Relaxed crystal structures

HfTaMn (I4mm), relaxed in r2SCAN:
{"group": "I4mm", "cell": {"a": 3.13, "c": 10.086}, "sites": [["Mn", "2a", 0, 0, 0], ["Hf", "2a", 0, 0, 0.3365], ["Ta", "2a", 0, 0, 0.6382]]}
